Relaxed structures from a DFT study of P on Ru's site at the basal ⟨a⟩ edge dislocation in Ru (P63/mmc)

They can include metastable forms and reference structures, such as a clean host or a free molecule. Learned potentials proposed many of the starting structures, and made any amorphous part.

The defect in the dipole's cell (PRu743), relaxed in PBEsol with the first 504 atoms held:
744
Lattice="41.8698 0 0 0.0729 25.5336 2.3305 0 0 9.3219" pbc="T T T"
Ru 9.901 5.577 0.554
Ru 4.471 1.298 0.74
Ru 15.733 1.311 0.733
Ru 7.262 1.406 0.698
Ru 10.095 1.443 0.69
Ru 12.938 1.419 0.696
Ru 4.173 5.471 0.749
Ru 16.022 5.474 0.738
Ru 7.103 5.578 0.681
Ru 13.245 5.621 0.669
Ru 24.102 0.865 0.804
Ru 21.319 1.009 0.784
Ru 1.676 1.15 0.764
Ru 18.534 1.159 0.763
Ru 29.698 4.915 0.788
Ru 26.981 4.971 0.786
Ru 24.264 5.072 0.781
Ru 37.849 5.077 0.781
Ru 21.541 5.201 0.775
Ru 40.57 5.202 0.775
Ru 1.43 5.335 0.768
Ru 18.815 5.339 0.767
Ru 8.628 3.496 1.405
Ru 11.547 3.532 1.365
Ru 0.19 3.17 1.537
Ru 20.036 3.173 1.536
Ru 2.963 3.311 1.514
Ru 17.249 3.324 1.504
Ru 5.788 3.47 1.456
Ru 14.428 3.473 1.461
Ru 31.063 7.032 1.546
Ru 25.691 7.139 1.548
Ru 28.376 7.061 1.546
Ru 33.751 7.065 1.547
Ru 36.436 7.144 1.549
Ru 28.44 11.312 1.517
Ru 25.809 11.398 1.529
Ru 23.187 11.537 1.545
Ru 23.345 15.846 1.531
Ru 25.554 2.906 1.566
Ru 22.799 3.031 1.552
Ru 23.013 7.254 1.551
Ru 39.115 7.257 1.551
Ru 20.35 7.39 1.56
Ru 41.782 7.389 1.557
Ru 2.553 7.53 1.575
Ru 17.712 7.539 1.58
Ru 5.15 7.698 1.622
Ru 15.136 7.723 1.636
Ru 20.576 11.691 1.563
Ru 41.578 11.687 1.561
Ru 2.316 11.837 1.58
Ru 17.971 11.848 1.583
Ru 4.92 11.984 1.602
Ru 15.368 11.998 1.605
Ru 7.533 12.089 1.621
Ru 10.146 12.115 1.636
Ru 12.755 12.094 1.623
Ru 20.738 16.004 1.55
Ru 18.112 16.15 1.561
Ru 4.835 16.262 1.568
Ru 7.493 16.35 1.574
Ru 15.468 16.273 1.569
Ru 10.153 16.38 1.577
Ru 12.812 16.356 1.575
Ru 7.663 7.888 1.708
Ru 12.62 7.874 1.74
Ru 10.159 7.818 1.769
Ru 11.422 5.6 2.842
Ru 8.68 5.588 2.918
Ru 8.665 1.425 3.028
Ru 11.523 1.447 3.008
Ru 14.332 1.374 3.049
Ru 5.598 5.536 3.048
Ru 25.491 0.802 3.143
Ru 22.711 0.936 3.125
Ru 19.927 1.083 3.104
Ru 3.072 1.224 3.084
Ru 17.135 1.235 3.081
Ru 5.876 1.366 3.051
Ru 28.34 4.937 3.118
Ru 31.057 4.91 3.119
Ru 25.622 5.018 3.114
Ru 36.492 5.023 3.114
Ru 22.904 5.135 3.109
Ru 39.209 5.138 3.109
Ru 0.062 5.268 3.103
Ru 20.179 5.269 3.102
Ru 2.804 5.402 3.094
Ru 17.424 5.408 3.087
Ru 14.637 5.551 3.055
Ru 28.409 9.181 3.082
Ru 31.069 9.156 3.08
Ru 33.728 9.185 3.083
Ru 25.753 9.265 3.088
Ru 36.386 9.271 3.089
Ru 23.11 9.389 3.096
Ru 39.031 9.393 3.096
Ru 20.483 9.535 3.108
Ru 41.662 9.532 3.106
Ru 2.405 9.682 3.123
Ru 17.877 9.694 3.126
Ru 25.853 13.541 3.052
Ru 23.251 13.691 3.074
Ru 20.646 13.848 3.094
Ru 2.259 13.991 3.11
Ru 18.035 14.002 3.112
Ru 4.883 14.128 3.126
Ru 15.413 14.139 3.127
Ru 7.516 14.218 3.138
Ru 12.781 14.225 3.141
Ru 10.149 14.255 3.145
Ru 23.505 17.998 3.076
Ru 20.871 18.149 3.099
Ru 18.208 18.285 3.106
Ru 4.784 18.389 3.108
Ru 15.529 18.399 3.109
Ru 7.47 18.469 3.11
Ru 10.157 18.503 3.111
Ru 12.845 18.476 3.11
Ru 23.964 22.217 3.147
Ru 21.185 22.365 3.122
Ru 18.419 22.509 3.104
Ru 4.67 22.621 3.091
Ru 15.664 22.633 3.09
Ru 7.418 22.709 3.08
Ru 10.166 22.745 3.076
Ru 12.916 22.717 3.08
Ru 4.992 9.849 3.151
Ru 15.295 9.866 3.158
Ru 7.577 9.971 3.202
Ru 10.145 9.992 3.228
Ru 12.716 9.982 3.209
Ru 10.095 3.496 3.707
Ru 12.965 3.523 3.729
Ru 4.374 3.387 3.818
Ru 15.847 3.402 3.819
Ru 7.219 3.535 3.766
Ru 24.638 15.758 3.849
Ru 6.004 24.78 3.836
Ru 14.339 24.794 3.835
Ru 8.776 24.852 3.818
Ru 11.563 24.857 3.816
Ru 26.929 2.857 3.902
Ru 24.178 2.965 3.89
Ru 21.42 3.101 3.875
Ru 1.574 3.241 3.858
Ru 18.645 3.248 3.851
Ru 29.719 7.038 3.877
Ru 32.407 7.041 3.877
Ru 27.032 7.095 3.877
Ru 35.094 7.098 3.878
Ru 24.351 7.192 3.88
Ru 37.776 7.198 3.88
Ru 21.679 7.32 3.885
Ru 40.451 7.322 3.884
Ru 1.236 7.458 3.894
Ru 19.028 7.463 3.896
Ru 3.858 7.61 3.922
Ru 16.419 7.627 3.931
Ru 27.124 11.348 3.852
Ru 24.496 11.463 3.868
Ru 21.881 11.614 3.884
Ru 1.012 11.762 3.901
Ru 19.273 11.769 3.903
Ru 3.618 11.914 3.922
Ru 16.671 11.926 3.925
Ru 6.225 12.043 3.942
Ru 14.065 12.057 3.946
Ru 22.046 15.927 3.871
Ru 19.427 16.079 3.886
Ru 3.511 16.205 3.895
Ru 16.792 16.215 3.895
Ru 6.163 16.311 3.901
Ru 14.141 16.321 3.902
Ru 8.823 16.374 3.906
Ru 11.482 16.376 3.906
Ru 22.414 20.2 3.89
Ru 19.677 20.339 3.882
Ru 3.369 20.455 3.876
Ru 16.955 20.466 3.876
Ru 6.086 20.557 3.871
Ru 8.803 20.618 3.868
Ru 11.521 20.618 3.868
Ru 14.239 20.567 3.871
Ru 22.684 24.381 3.895
Ru 19.899 24.53 3.872
Ru 3.228 24.663 3.855
Ru 17.116 24.674 3.852
Ru 6.408 7.809 3.983
Ru 13.884 7.835 4.021
Ru 8.841 12.116 3.961
Ru 11.449 12.112 3.962
Ru 8.9 7.882 4.086
Ru 11.399 7.853 4.086
Ru 10.269 5.571 5.209
Ru 13.051 5.58 5.301
Ru 21.319 1.009 5.445
Ru 1.677 1.151 5.426
Ru 18.533 1.158 5.423
Ru 4.471 1.296 5.399
Ru 15.732 1.314 5.398
Ru 7.263 1.408 5.362
Ru 10.099 1.441 5.35
Ru 12.938 1.415 5.354
Ru 29.699 4.918 5.45
Ru 26.981 4.971 5.446
Ru 24.264 5.072 5.442
Ru 37.85 5.078 5.442
Ru 21.542 5.2 5.436
Ru 40.57 5.203 5.437
Ru 1.424 5.335 5.429
Ru 18.805 5.34 5.428
Ru 4.2 5.466 5.408
Ru 16.055 5.485 5.403
Ru 6.974 5.611 5.356
Ru 27.08 9.217 5.416
Ru 29.738 9.161 5.411
Ru 32.398 9.161 5.412
Ru 35.058 9.222 5.416
Ru 24.429 9.324 5.422
Ru 37.711 9.328 5.423
Ru 21.794 9.461 5.431
Ru 40.349 9.462 5.431
Ru 1.101 9.605 5.444
Ru 19.177 9.613 5.447
Ru 24.552 13.614 5.393
Ru 21.949 13.77 5.415
Ru 19.341 13.926 5.434
Ru 3.57 14.062 5.449
Ru 22.193 18.076 5.422
Ru 19.542 18.219 5.433
Ru 3.444 18.335 5.437
Ru 16.87 18.346 5.438
Ru 6.126 18.435 5.439
Ru 14.188 18.442 5.44
Ru 8.813 18.493 5.441
Ru 11.502 18.498 5.441
Ru 19.799 22.439 5.442
Ru 3.295 22.563 5.428
Ru 17.041 22.574 5.428
Ru 6.044 22.671 5.416
Ru 8.793 22.734 5.408
Ru 11.54 22.739 5.406
Ru 14.29 22.681 5.415
Ru 24.102 0.865 5.465
Ru 3.703 9.761 5.466
Ru 16.585 9.782 5.469
Ru 6.28 9.925 5.505
Ru 14.003 9.938 5.516
Ru 16.725 14.076 5.45
Ru 6.198 14.183 5.463
Ru 8.833 14.246 5.474
Ru 14.098 14.19 5.466
Ru 11.465 14.251 5.474
Ru 22.573 22.291 5.466
Ru 8.864 9.995 5.552
Ru 11.425 9.997 5.553
Ru 8.654 3.524 6.037
Ru 5.778 3.46 6.131
Ru 11.563 3.492 6.06
Ru 14.411 3.491 6.104
Ru 10.173 24.868 6.145
Ru 25.555 2.905 6.227
Ru 22.8 3.03 6.213
Ru 0.189 3.17 6.199
Ru 20.034 3.174 6.195
Ru 2.968 3.313 6.171
Ru 17.253 3.323 6.17
Ru 31.063 7.032 6.207
Ru 25.691 7.139 6.209
Ru 28.375 7.061 6.207
Ru 33.75 7.065 6.208
Ru 36.436 7.144 6.209
Ru 23.013 7.254 6.212
Ru 39.115 7.258 6.212
Ru 20.35 7.39 6.219
Ru 41.782 7.389 6.219
Ru 2.556 7.528 6.234
Ru 17.717 7.541 6.242
Ru 28.44 11.312 6.177
Ru 25.809 11.4 6.19
Ru 23.187 11.538 6.206
Ru 20.576 11.691 6.224
Ru 41.578 11.687 6.222
Ru 2.316 11.837 6.241
Ru 17.971 11.849 6.244
Ru 23.345 15.846 6.192
Ru 20.739 16.005 6.21
Ru 18.112 16.15 6.222
Ru 4.835 16.262 6.229
Ru 7.493 16.349 6.235
Ru 15.468 16.273 6.23
Ru 10.152 16.38 6.238
Ru 12.812 16.356 6.235
Ru 23.795 20.131 6.23
Ru 21.04 20.27 6.215
Ru 18.316 20.404 6.209
Ru 4.727 20.509 6.204
Ru 15.597 20.52 6.204
Ru 7.445 20.594 6.2
Ru 10.162 20.626 6.198
Ru 12.879 20.6 6.2
Ru 24.083 24.305 6.236
Ru 21.291 24.456 6.213
Ru 18.507 24.604 6.193
Ru 4.617 24.726 6.174
Ru 15.727 24.736 6.174
Ru 7.388 24.823 6.159
Ru 12.949 24.831 6.153
Ru 5.148 7.696 6.282
Ru 15.139 7.734 6.302
Ru 4.92 11.984 6.263
Ru 15.369 11.998 6.266
Ru 7.533 12.088 6.28
Ru 10.145 12.115 6.297
Ru 12.755 12.094 6.286
Ru 10.139 7.82 6.431
Ru 7.669 7.877 6.381
Ru 12.633 7.89 6.387
Ru 8.727 5.606 7.514
Ru 11.46 5.591 7.553
Ru 3.073 1.223 7.745
Ru 17.135 1.237 7.741
Ru 5.872 1.363 7.715
Ru 8.673 1.441 7.674
Ru 11.529 1.432 7.689
Ru 14.325 1.382 7.705
Ru 5.578 5.539 7.727
Ru 14.614 5.551 7.693
Ru 28.409 9.181 7.743
Ru 31.068 9.156 7.74
Ru 33.728 9.184 7.744
Ru 25.753 9.266 7.749
Ru 25.854 13.541 7.713
Ru 23.251 13.691 7.735
Ru 23.509 18.001 7.739
Ru 7.418 22.709 7.742
Ru 10.167 22.744 7.737
Ru 12.915 22.716 7.74
Ru 25.493 0.8 7.807
Ru 22.712 0.935 7.785
Ru 19.926 1.083 7.765
Ru 28.34 4.937 7.779
Ru 31.057 4.91 7.78
Ru 25.622 5.018 7.775
Ru 36.492 5.023 7.775
Ru 22.904 5.135 7.77
Ru 39.209 5.138 7.77
Ru 0.06 5.268 7.764
Ru 20.178 5.269 7.763
Ru 2.807 5.401 7.752
Ru 17.427 5.41 7.752
Ru 36.386 9.271 7.75
Ru 23.109 9.389 7.757
Ru 39.031 9.393 7.757
Ru 20.483 9.535 7.768
Ru 41.662 9.532 7.768
Ru 2.405 9.682 7.783
Ru 17.878 9.694 7.788
Ru 4.992 9.846 7.812
Ru 15.296 9.871 7.82
Ru 20.646 13.849 7.755
Ru 2.259 13.991 7.771
Ru 18.035 14.002 7.772
Ru 4.883 14.127 7.786
Ru 15.413 14.14 7.789
Ru 7.516 14.219 7.8
Ru 12.781 14.225 7.801
Ru 10.149 14.255 7.806
Ru 20.871 18.149 7.758
Ru 18.207 18.285 7.767
Ru 4.785 18.389 7.769
Ru 15.53 18.399 7.77
Ru 7.469 18.47 7.771
Ru 10.158 18.503 7.772
Ru 12.845 18.476 7.771
Ru 23.968 22.215 7.813
Ru 21.182 22.366 7.782
Ru 18.419 22.508 7.765
Ru 4.671 22.622 7.751
Ru 15.664 22.633 7.752
Ru 7.572 9.978 7.861
Ru 10.147 9.992 7.889
Ru 12.711 9.979 7.872
Ru 7.233 3.523 8.403
Ru 10.09 3.501 8.373
Ru 12.978 3.547 8.415
Ru 21.419 3.101 8.536
Ru 1.576 3.241 8.517
Ru 18.647 3.249 8.515
Ru 4.365 3.387 8.488
Ru 15.836 3.402 8.469
Ru 29.719 7.039 8.538
Ru 32.407 7.04 8.538
Ru 27.032 7.094 8.539
Ru 35.094 7.1 8.539
Ru 24.351 7.193 8.541
Ru 37.776 7.197 8.541
Ru 21.679 7.32 8.545
Ru 40.451 7.322 8.545
Ru 27.124 11.346 8.514
Ru 24.496 11.464 8.529
Ru 21.881 11.613 8.545
Ru 24.641 15.761 8.508
Ru 22.045 15.927 8.533
Ru 19.428 16.078 8.547
Ru 19.678 20.338 8.543
Ru 3.37 20.455 8.537
Ru 16.956 20.466 8.537
Ru 6.086 20.557 8.532
Ru 8.803 20.615 8.529
Ru 11.521 20.622 8.529
Ru 14.238 20.566 8.532
Ru 19.899 24.531 8.533
Ru 3.229 24.663 8.515
Ru 17.116 24.675 8.513
Ru 6.003 24.781 8.498
Ru 8.778 24.85 8.479
Ru 14.338 24.793 8.495
Ru 11.565 24.858 8.479
Ru 26.929 2.857 8.563
Ru 24.178 2.964 8.551
Ru 1.237 7.458 8.554
Ru 19.03 7.463 8.559
Ru 3.858 7.607 8.583
Ru 16.42 7.631 8.595
Ru 1.012 11.762 8.562
Ru 19.273 11.769 8.564
Ru 3.618 11.912 8.583
Ru 16.671 11.928 8.587
Ru 6.224 12.047 8.604
Ru 8.841 12.112 8.62
Ru 11.449 12.118 8.625
Ru 14.064 12.053 8.607
Ru 3.511 16.204 8.556
Ru 16.792 16.216 8.557
Ru 6.163 16.312 8.562
Ru 14.141 16.32 8.564
Ru 8.823 16.373 8.567
Ru 11.483 16.377 8.567
Ru 22.405 20.2 8.551
Ru 22.684 24.38 8.554
Ru 6.411 7.811 8.66
Ru 13.888 7.837 8.66
Ru 8.905 7.877 8.739
Ru 11.405 7.865 8.753
Ru 27.08 9.218 10.076
Ru 29.738 9.159 10.072
Ru 32.398 9.162 10.073
Ru 35.058 9.221 10.077
Ru 24.429 9.323 10.083
Ru 37.71 9.328 10.084
Ru 21.794 9.461 10.093
Ru 40.349 9.461 10.092
Ru 1.102 9.605 10.105
Ru 19.177 9.613 10.107
Ru 3.701 9.763 10.126
Ru 16.581 9.779 10.133
Ru 24.551 13.611 10.053
Ru 21.949 13.771 10.076
Ru 19.341 13.926 10.095
Ru 3.57 14.063 10.11
Ru 16.725 14.075 10.112
Ru 6.198 14.181 10.124
Ru 8.833 14.248 10.134
Ru 11.465 14.249 10.136
Ru 14.098 14.192 10.126
Ru 22.192 18.076 10.081
Ru 19.542 18.219 10.095
Ru 3.444 18.335 10.098
Ru 16.87 18.346 10.099
Ru 6.126 18.434 10.101
Ru 14.188 18.444 10.101
Ru 8.813 18.495 10.102
Ru 11.502 18.497 10.102
Ru 22.571 22.291 10.124
Ru 19.8 22.439 10.104
Ru 3.295 22.563 10.089
Ru 17.041 22.575 10.089
Ru 6.044 22.671 10.077
Ru 8.793 22.735 10.068
Ru 11.541 22.739 10.069
Ru 14.289 22.68 10.076
Ru 6.283 9.923 10.167
Ru 14.004 9.938 10.177
Ru 8.863 10.001 10.21
Ru 11.424 9.991 10.218
Ru 4.617 24.724 10.837
Ru 15.725 24.739 10.833
Ru 7.392 24.823 10.816
Ru 12.953 24.833 10.817
Ru 10.167 24.869 10.807
Ru 23.791 20.129 10.887
Ru 21.041 20.27 10.877
Ru 18.316 20.404 10.87
Ru 4.728 20.509 10.865
Ru 15.597 20.52 10.865
Ru 7.445 20.593 10.861
Ru 10.162 20.626 10.859
Ru 12.88 20.6 10.861
Ru 24.082 24.303 10.898
Ru 21.292 24.456 10.874
Ru 18.506 24.604 10.854
Ru 29.644 0.681 0.829
Ru 32.426 0.654 0.822
Ru 35.191 0.716 0.808
Ru 26.868 0.761 0.816
Ru 37.978 0.859 0.795
Ru 40.761 1.006 0.782
Ru 32.417 4.914 0.786
Ru 35.129 4.968 0.784
Ru 31.113 15.53 1.45
Ru 31.077 11.29 1.514
Ru 33.71 11.308 1.523
Ru 36.341 11.411 1.532
Ru 38.967 11.532 1.547
Ru 28.53 15.563 1.481
Ru 33.665 15.579 1.506
Ru 36.253 15.648 1.506
Ru 25.944 15.688 1.51
Ru 38.837 15.832 1.537
Ru 28.302 2.824 1.573
Ru 31.05 2.784 1.574
Ru 33.792 2.8 1.572
Ru 36.537 2.898 1.563
Ru 39.293 3.028 1.55
Ru 41.441 15.994 1.552
Ru 2.194 16.138 1.561
Ru 31.212 17.627 2.921
Ru 28.472 13.444 3.042
Ru 31.091 13.409 3.04
Ru 33.704 13.451 3.044
Ru 28.674 17.679 2.974
Ru 36.133 17.741 3.002
Ru 26.119 17.833 3.044
Ru 33.679 18.262 3.013
Ru 33.802 0.673 3.146
Ru 36.583 0.781 3.136
Ru 39.368 0.931 3.12
Ru 0.282 1.077 3.104
Ru 33.773 4.94 3.114
Ru 36.311 13.535 3.067
Ru 38.916 13.681 3.077
Ru 41.52 13.84 3.095
Ru 38.694 17.989 3.084
Ru 41.326 18.14 3.098
Ru 2.109 18.275 3.106
Ru 38.247 22.215 3.137
Ru 41.028 22.361 3.118
Ru 1.917 22.5 3.104
Ru 31.039 0.646 3.156
Ru 28.257 0.713 3.153
Ru 29.565 22.033 3.225
Ru 32.453 21.962 3.237
Ru 35.423 22.043 3.171
Ru 26.733 22.08 3.178
Ru 29.758 11.285 3.847
Ru 32.395 11.282 3.848
Ru 29.822 15.531 3.791
Ru 32.403 15.525 3.781
Ru 27.239 15.618 3.822
Ru 34.944 15.601 3.812
Ru 29.679 2.795 3.903
Ru 32.421 2.786 3.902
Ru 35.163 2.843 3.895
Ru 37.913 2.96 3.886
Ru 40.674 3.098 3.874
Ru 35.025 11.343 3.855
Ru 37.656 11.461 3.871
Ru 40.275 11.608 3.885
Ru 37.545 15.744 3.86
Ru 40.135 15.917 3.875
Ru 0.881 16.068 3.888
Ru 37.094 20.029 3.915
Ru 25.14 20.054 3.91
Ru 39.805 20.192 3.886
Ru 0.653 20.33 3.881
Ru 28.241 24.139 3.938
Ru 31.086 24.068 3.942
Ru 33.898 24.061 3.943
Ru 25.465 24.244 3.915
Ru 36.735 24.227 3.908
Ru 39.532 24.377 3.886
Ru 0.445 24.524 3.871
Ru 27.979 19.966 3.963
Ru 30.718 19.888 4.061
P 34.573 20.064 4.139
Ru 29.895 17.63 5.27
Ru 27.393 17.741 5.339
Ru 32.394 17.655 5.272
Ru 34.869 17.695 5.334
Ru 40.761 1.006 5.443
Ru 32.416 4.911 5.446
Ru 35.13 4.967 5.444
Ru 29.78 13.418 5.368
Ru 32.392 13.412 5.364
Ru 27.163 13.487 5.377
Ru 35.011 13.474 5.379
Ru 37.613 13.608 5.401
Ru 40.217 13.761 5.416
Ru 0.955 13.916 5.434
Ru 24.821 17.916 5.396
Ru 37.41 17.895 5.405
Ru 40.004 18.066 5.427
Ru 0.779 18.208 5.434
Ru 0.54 22.432 5.441
Ru 29.645 0.677 5.483
Ru 32.428 0.657 5.481
Ru 35.194 0.719 5.467
Ru 26.869 0.76 5.476
Ru 37.977 0.856 5.458
Ru 33.883 21.88 5.53
Ru 28.143 22.035 5.533
Ru 25.346 22.148 5.485
Ru 36.86 22.138 5.481
Ru 39.636 22.285 5.459
Ru 31.022 21.98 5.56
Ru 31.106 15.533 6.114
Ru 33.672 15.544 6.116
Ru 28.524 15.551 6.14
Ru 28.302 2.826 6.231
Ru 31.05 2.781 6.234
Ru 33.793 2.807 6.232
Ru 36.537 2.897 6.222
Ru 39.292 3.029 6.211
Ru 31.076 11.275 6.178
Ru 33.71 11.317 6.182
Ru 36.343 11.397 6.195
Ru 38.966 11.534 6.207
Ru 25.943 15.687 6.169
Ru 36.249 15.685 6.174
Ru 38.836 15.835 6.201
Ru 41.44 15.995 6.213
Ru 2.195 16.138 6.223
Ru 38.424 20.12 6.227
Ru 41.166 20.263 6.215
Ru 2.013 20.395 6.21
Ru 35.303 24.127 6.24
Ru 38.135 24.296 6.229
Ru 40.922 24.449 6.209
Ru 1.838 24.595 6.194
Ru 26.533 19.994 6.253
Ru 35.712 19.953 6.273
Ru 32.504 24.049 6.279
Ru 29.658 24.088 6.267
Ru 26.856 24.182 6.259
Ru 29.434 19.946 6.363
Ru 32.14 19.865 6.499
Ru 33.585 17.641 7.595
Ru 28.638 17.652 7.634
Ru 31.138 17.651 7.601
Ru 28.469 13.439 7.704
Ru 31.088 13.415 7.697
Ru 33.697 13.443 7.705
Ru 36.311 13.537 7.72
Ru 38.915 13.683 7.739
Ru 26.115 17.832 7.705
Ru 36.102 17.81 7.718
Ru 38.686 17.992 7.74
Ru 28.252 0.719 7.811
Ru 31.036 0.654 7.815
Ru 33.804 0.679 7.808
Ru 36.583 0.788 7.794
Ru 39.368 0.932 7.779
Ru 0.282 1.078 7.765
Ru 33.773 4.931 7.776
Ru 41.52 13.841 7.755
Ru 41.321 18.141 7.76
Ru 2.111 18.275 7.767
Ru 35.409 22.039 7.835
Ru 26.741 22.079 7.84
Ru 38.244 22.207 7.803
Ru 41.026 22.36 7.778
Ru 1.918 22.5 7.765
Ru 32.517 21.946 7.911
Ru 29.567 22.028 7.886
Ru 37.914 2.961 8.547
Ru 40.673 3.098 8.536
Ru 29.759 11.289 8.508
Ru 32.392 11.286 8.509
Ru 35.026 11.349 8.518
Ru 37.655 11.463 8.53
Ru 40.274 11.609 8.546
Ru 29.81 15.519 8.457
Ru 32.383 15.538 8.459
Ru 27.23 15.612 8.488
Ru 34.956 15.591 8.482
Ru 37.539 15.75 8.512
Ru 40.135 15.919 8.537
Ru 0.879 16.069 8.548
Ru 39.804 20.192 8.549
Ru 0.651 20.33 8.542
Ru 39.531 24.373 8.549
Ru 0.445 24.524 8.531
Ru 29.677 2.797 8.565
Ru 32.42 2.783 8.565
Ru 35.165 2.845 8.559
Ru 34.209 19.881 8.612
Ru 27.982 19.958 8.623
Ru 25.148 20.055 8.573
Ru 37.015 20.057 8.595
Ru 28.243 24.141 8.596
Ru 31.091 24.074 8.593
Ru 33.913 24.08 8.605
Ru 25.467 24.244 8.576
Ru 36.724 24.212 8.567
Ru 30.83 19.948 8.731
Ru 29.902 17.638 9.929
Ru 32.416 17.726 9.927
Ru 29.78 13.419 10.032
Ru 32.398 13.42 10.031
Ru 27.163 13.489 10.042
Ru 34.998 13.487 10.046
Ru 27.395 17.743 10.007
Ru 34.868 17.672 10.013
Ru 37.616 13.603 10.056
Ru 40.218 13.763 10.078
Ru 0.956 13.915 10.094
Ru 24.822 17.915 10.058
Ru 37.405 17.891 10.051
Ru 40.003 18.068 10.088
Ru 0.778 18.209 10.094
Ru 25.344 22.149 10.147
Ru 39.637 22.283 10.119
Ru 0.537 22.432 10.101
Ru 33.93 21.93 10.217
Ru 28.144 22.041 10.192
Ru 30.968 22.046 10.217
Ru 36.816 22.134 10.156
Ru 35.665 19.916 10.896
Ru 26.53 19.996 10.916
Ru 38.411 20.121 10.885
Ru 41.165 20.263 10.878
Ru 2.011 20.395 10.87
Ru 29.636 24.117 10.935
Ru 32.504 24.054 10.936
Ru 35.302 24.139 10.902
Ru 26.856 24.185 10.919
Ru 38.13 24.297 10.885
Ru 40.922 24.451 10.871
Ru 1.837 24.595 10.854
Ru 29.409 19.952 11.014
Ru 32.079 19.931 11.082
